Relaxed structures from a DFT study of the aqueous equilibrium [MoO4]²⁻ + C2H6O2 ⇌ [MoO3(C2H4O2)(H2O)]²⁻; ligand, in any protonation state: ethylene glycol

They can include metastable forms and fragments. Learned potentials proposed many of the starting structures.

A dissolved species (2 C, 4 H, 1 Mo and 5 O atoms, charge -2, singlet), relaxed in B3LYP-D4 in a continuum of water:
12
pbc="F F F"
Mo -0.939 -0.545 1.323
O -0.415 -1.008 -0.653
C 0.703 -0.327 -1.158
C 0.559 1.118 -0.697
O 0.083 1.081 0.632
H 0.755 -0.395 -2.261
H 1.645 -0.755 -0.749
H -0.166 1.653 -1.345
H 1.521 1.662 -0.747
O -2.479 -1.309 0.94
O 0.134 -1.713 2.069
O -1.4 0.538 2.649

A dissolved species with 12 outer waters (2 C, 28 H, 1 Mo and 17 O atoms, charge -2, singlet), relaxed in B3LYP-D4 in a continuum of water:
48
pbc="F F F"
Mo -0.847 0.794 0.584
O 0.534 0.17 -0.908
C 1.543 1.113 -1.217
C 0.863 2.466 -1.32
O -0.052 2.561 -0.243
H 2.051 0.846 -2.161
H 2.303 1.129 -0.411
H 0.32 2.546 -2.281
H 1.597 3.29 -1.274
O -1.578 -0.809 0.418
O 0.259 0.634 1.92
O -2.139 1.795 1.236
O -2.276 1.134 -1.514
H -1.842 0.72 -2.287
H -2.296 2.099 -1.683
O -2.084 3.937 -1.264
H -1.71 4.467 -1.983
H -1.296 3.527 -0.807
O 0.078 -3.886 2.263
H 0.097 -4.016 1.29
H 0.629 -3.082 2.431
O 3.671 -1.814 1.022
H 4.184 -2.63 1.124
H 3.062 -1.982 0.251
O -2.374 -2.541 2.407
H -2.161 -1.871 1.717
H -1.557 -3.09 2.432
O 0.882 4.21 1.631
H 0.955 5.074 1.199
H 0.545 3.595 0.919
O 1.556 -1.628 2.813
H 1.078 -0.824 2.501
H 2.353 -1.683 2.236
O 1.912 -2.135 -0.988
H 1.31 -2.895 -0.828
H 1.336 -1.327 -0.922
O -0.723 -0.58 -3.095
H -0.149 -0.48 -3.868
H -0.168 -0.319 -2.299
O -1.892 -2.604 -1.541
H -1.506 -2.09 -2.281
H -1.845 -1.952 -0.791
O 0.054 -4.166 -0.524
H 0.111 -5.024 -0.969
H -0.703 -3.679 -0.953
O -1.557 3.83 2.995
H -0.683 4.075 2.62
H -1.845 3.097 2.401

A dissolved species with 12 outer waters (2 C, 28 H, 1 Mo and 17 O atoms, charge -2, singlet), relaxed in B3LYP-D4 in a continuum of water:
48
pbc="F F F"
Mo -0.29 0.414 -0.051
O 0.505 0.579 -1.956
C 1.57 1.489 -2.115
C 1.194 2.7 -1.274
O 0.617 2.198 -0.084
H 1.706 1.756 -3.179
H 2.517 1.047 -1.746
H 0.459 3.329 -1.812
H 2.071 3.325 -1.033
O -1.731 -0.226 -0.824
O 0.757 -0.903 0.451
O -0.957 1.005 1.505
O 0.89 1.43 3.441
H 0.194 1.326 2.741
H 1.574 0.769 3.176
O 1.909 3.943 2.914
H 2.185 4.309 3.766
H 1.555 3.046 3.13
O -1.713 -2.202 -4.266
H -1.767 -2.698 -5.095
H -0.759 -1.918 -4.167
O -2.123 -2.861 -1.581
H -2.048 -1.929 -1.27
H -2.032 -2.782 -2.556
O -2.329 -0.458 3.399
H -1.876 0.029 2.673
H -1.791 -0.24 4.189
O 0.765 -1.337 -3.799
H 0.647 -0.65 -3.085
H 1.27 -2.07 -3.377
O -0.54 0.294 5.485
H -0.879 1.002 6.052
H 0.025 0.753 4.812
O -2.217 3.324 2.123
H -1.76 2.477 1.889
H -2.863 3.07 2.798
O 2.099 -3.434 -2.535
H 2.013 -4.264 -3.029
H 1.464 -3.52 -1.774
O 2.61 -0.485 2.416
H 2.659 -1.285 2.96
H 1.975 -0.707 1.691
O -2.858 0.219 -3.338
H -2.477 0.137 -2.436
H -2.55 -0.596 -3.786
O 0.343 -3.469 -0.468
H 0.525 -2.579 -0.086
H -0.543 -3.356 -0.891
